Relaxed structures: P-3m1 ThCu2P2(0001) on R-3c Al2O3(0001)

4 cells of ThCu2P2(0001) on 3 of Al2O3(0001), with [2-1-10] along [10-10]; the film is strained by +2.9% and +2.9% in the plane and −1.6% along its normal. The learned potential PET-MAD placed the film on the substrate, for up to three pairs of terminations. DFT then relaxed up to 6 Å on each side of the interface, with the rest of the substrate held and the rest of the film rigid, and the same atoms of each slab alone.

The interface (48 Al, 32 Cu, 72 O, 32 P and 16 Th atoms), relaxed in r2SCAN+rVV10:
200
Lattice="0 8.2256 0 -7.1236 -4.1128 0 0 0 56" pbc="T T F"
Al -2.374 -1.37 7.573
Al -4.748 2.742 7.573
Al 0.001 2.742 7.573
O -6.32 -2.845 7.766
O -4.053 -1.332 7.765
O -6.249 0.062 7.766
O -1.5 0.062 7.766
O -3.945 1.268 7.766
O -6.427 2.781 7.765
O -1.678 2.781 7.765
O -3.874 4.175 7.766
O -1.571 5.381 7.766
Al -2.374 1.37 8.648
Al -4.749 5.483 8.648
Al 0 5.483 8.648
Al -4.749 0 8.912
Al 0 0 8.912
Al -2.374 4.112 8.912
O -5.489 -1.463 9.912
O -3.112 0.089 9.912
O -5.646 1.371 9.913
O -0.896 1.371 9.913
O -3.115 2.649 9.912
O -5.486 4.202 9.912
O -0.737 4.202 9.912
O -3.271 5.484 9.913
O -0.74 6.762 9.912
Al -4.749 2.741 10.787
Al 0 2.741 10.787
Al -2.374 6.854 10.787
Al -4.749 -2.742 11.244
Al -2.375 1.371 11.244
Al 0 5.484 11.244
O -6.396 -2.631 12.089
O -3.829 -1.371 12.089
O -6.396 -0.111 12.089
O -1.647 -0.111 12.089
O -4.022 1.482 12.089
O -6.203 2.742 12.089
O -1.454 2.742 12.089
O -4.022 4.001 12.089
O -1.647 5.595 12.089
Al -4.749 0 12.927
Al 0 0 12.927
Al -2.374 4.113 12.927
Al -2.374 -1.371 13.41
Al -4.749 2.742 13.41
Al 0 2.742 13.41
O -5.476 -1.259 14.248
O -3.295 0 14.248
O -5.476 1.26 14.248
O -0.727 1.259 14.248
O -3.102 2.853 14.248
O -5.669 4.113 14.248
O -0.92 4.113 14.248
O -3.102 5.372 14.248
O -0.727 6.966 14.248
Al -4.749 -2.742 15.086
Al -2.374 1.371 15.086
Al 0 5.484 15.086
Al -4.749 0 15.569
Al 0 0 15.569
Al -2.374 4.113 15.569
O -6.203 -2.742 16.407
O -4.022 -1.482 16.407
O -6.396 0.111 16.407
O -1.647 0.111 16.407
O -3.829 1.371 16.407
O -6.396 2.63 16.407
O -1.647 2.631 16.407
O -4.022 4.224 16.407
O -1.454 5.484 16.407
Al -2.374 -1.371 17.245
Al -4.749 2.742 17.245
Al 0 2.742 17.245
Al -4.749 -2.742 17.727
Al -2.374 1.371 17.727
Al 0 5.484 17.727
O -5.669 -1.371 18.565
O -3.102 -0.111 18.565
O -5.476 1.482 18.565
O -0.727 1.482 18.565
O -3.295 2.742 18.565
O -5.476 4.001 18.565
O -0.727 4.001 18.565
O -3.102 5.595 18.565
O -0.92 6.855 18.565
Al -4.748 0.001 19.432
Al -0.001 0 19.382
Al -2.374 4.113 19.392
Al -2.377 -1.372 19.885
Al -4.744 2.743 19.887
Al -0.001 2.743 19.885
O -6.369 -2.829 20.709
O -1.482 0.008 20.702
O -6.388 2.824 20.699
O -1.647 2.838 20.72
O -3.838 4.122 20.718
O -1.634 5.375 20.711
O -4.023 -1.266 20.794
O -6.206 0.001 20.798
O -4.014 1.262 20.79
Al -2.364 1.365 21.704
Al -4.753 5.474 21.708
Al -0.005 5.498 21.681
Al -7.117 4.111 21.939
Al -2.374 4.111 21.957
Al -4.74 0.005 22.094
O -0.884 1.291 22.796
O -5.555 4.227 22.803
O -0.687 6.805 22.776
O -3.052 2.702 22.886
O -0.805 4.232 22.885
O -3.25 5.408 22.883
O -5.52 -1.406 23.017
O -3.127 0.041 23.006
O -5.575 1.398 23.002
Al -0.128 2.718 23.329
Al -2.295 6.756 23.335
Al -4.683 2.884 23.387
Cu -6.303 1.387 24.914
Cu -5.411 -1.98 25.099
Cu -2.521 0.493 25.083
Cu -2.244 4.181 25.287
P -1.026 2.19 25.674
P -4.582 4.159 25.686
P -1.194 6.263 25.667
P -4.669 0.079 25.853
Th -7.013 -4.038 27.292
Th -3.461 -1.972 27.435
Th -3.473 2.145 27.426
Th -7.026 0.074 27.473
P -5.858 -2.006 29.087
P -2.247 0.078 29.074
P -5.841 2.161 29.081
P -2.285 4.187 29.12
Cu -4.639 0.073 29.731
Cu -1.091 2.093 29.693
Cu -4.677 4.194 29.699
Cu -1.07 6.267 29.701
Cu -5.819 -1.917 31.455
Cu -2.257 0.14 31.455
Cu -5.819 2.196 31.455
Cu -2.257 4.253 31.455
P -4.629 0.141 32.066
P -1.067 2.197 32.066
P -4.629 4.253 32.066
P -1.067 6.31 32.066
Th -7.002 -3.971 33.761
Th -3.44 -1.914 33.761
Th -7.002 0.142 33.761
Th -3.44 2.198 33.761
P -5.815 -1.917 35.455
P -2.253 0.139 35.455
P -5.815 2.196 35.455
P -2.253 4.252 35.455
Cu -4.63 0.138 36.065
Cu -1.068 2.195 36.065
Cu -4.63 4.251 36.065
Cu -1.068 6.307 36.065
Cu -5.819 -1.917 37.83
Cu -2.257 0.14 37.83
Cu -5.819 2.196 37.83
Cu -2.257 4.253 37.83
P -4.629 0.141 38.441
P -1.067 2.197 38.441
P -4.629 4.253 38.441
P -1.067 6.31 38.441
Th -7.002 -3.971 40.136
Th -3.44 -1.914 40.136
Th -7.002 0.142 40.136
Th -3.44 2.198 40.136
P -5.815 -1.917 41.83
P -2.253 0.139 41.83
P -5.815 2.196 41.83
P -2.253 4.252 41.83
Cu -4.63 0.138 42.44
Cu -1.068 2.195 42.44
Cu -4.63 4.251 42.44
Cu -1.068 6.307 42.44
Cu -5.819 -1.917 44.205
Cu -2.257 0.14 44.205
Cu -5.819 2.196 44.205
Cu -2.257 4.253 44.205
P -4.629 0.141 44.843
P -1.067 2.197 44.843
P -4.629 4.253 44.843
P -1.067 6.31 44.843
Th -7.003 -3.971 46.525
Th -3.441 -1.915 46.525
Th -7.003 0.142 46.525
Th -3.441 2.198 46.525
P -5.816 -1.917 48.245
P -2.255 0.139 48.245
P -5.816 2.196 48.245
P -2.255 4.252 48.245
Cu -4.631 0.139 48.44
Cu -1.069 2.195 48.44
Cu -4.631 4.251 48.44
Cu -1.069 6.308 48.44

The strained slab of P-3m1 ThCu2P2(0001) alone (32 Cu, 32 P and 16 Th atoms), relaxed in r2SCAN+rVV10:
80
Lattice="0 8.2256 0 -7.1236 -4.1128 0 0 0 36" pbc="T T F"
Cu -5.819 -2.024 6.464
Cu -2.258 0.032 6.464
Cu -5.819 2.089 6.464
Cu -2.257 4.145 6.464
P -4.636 0.026 6.716
P -1.074 2.083 6.716
P -4.636 4.139 6.716
P -1.074 6.196 6.716
Th -7.008 0.03 8.451
Th -3.446 2.086 8.451
Th -7.008 4.142 8.451
Th -3.446 6.199 8.451
P -5.817 -2.021 10.146
P -2.255 0.036 10.146
P -5.817 2.092 10.146
P -2.255 4.149 10.146
Cu -4.621 0.052 10.752
Cu -1.059 2.109 10.751
Cu -4.621 4.165 10.752
Cu -1.059 6.222 10.752
Cu -6.002 -2.333 12.487
Cu -2.44 -0.277 12.487
Cu -6.002 1.779 12.487
Cu -2.44 3.836 12.487
P -4.812 -0.276 13.098
P -1.25 1.78 13.098
P -4.812 3.837 13.098
P -1.25 5.893 13.098
Th -3.623 1.782 14.794
Th -0.061 3.838 14.794
Th -3.623 5.894 14.794
Th -0.061 7.951 14.794
P -5.998 -2.334 16.487
P -2.436 -0.278 16.487
P -5.998 1.779 16.487
P -2.436 3.835 16.487
Cu -4.812 -0.279 17.097
Cu -1.251 1.778 17.097
Cu -4.812 3.834 17.097
Cu -1.251 5.891 17.097
Cu -6.002 -2.333 18.862
Cu -2.44 -0.277 18.862
Cu -6.002 1.779 18.862
Cu -2.44 3.836 18.862
P -4.812 -0.276 19.473
P -1.25 1.78 19.473
P -4.812 3.837 19.473
P -1.25 5.893 19.473
Th -3.623 1.782 21.169
Th -0.061 3.838 21.169
Th -3.623 5.894 21.169
Th -0.061 7.951 21.169
P -5.998 -2.334 22.862
P -2.436 -0.278 22.862
P -5.998 1.779 22.862
P -2.436 3.835 22.862
Cu -4.812 -0.279 23.472
Cu -1.251 1.778 23.472
Cu -4.812 3.834 23.472
Cu -1.251 5.891 23.472
Cu -6.002 -2.333 25.237
Cu -2.44 -0.277 25.237
Cu -6.002 1.779 25.237
Cu -2.44 3.836 25.237
P -4.812 -0.276 25.875
P -1.25 1.78 25.875
P -4.812 3.837 25.875
P -1.25 5.893 25.875
Th -3.624 1.781 27.558
Th -0.062 3.838 27.558
Th -3.624 5.894 27.558
Th -0.062 7.95 27.558
P -5.999 -2.334 29.277
P -2.437 -0.277 29.277
P -5.999 1.779 29.277
P -2.437 3.835 29.277
Cu -4.814 -0.278 29.473
Cu -1.252 1.778 29.473
Cu -4.814 3.835 29.473
Cu -1.252 5.891 29.473
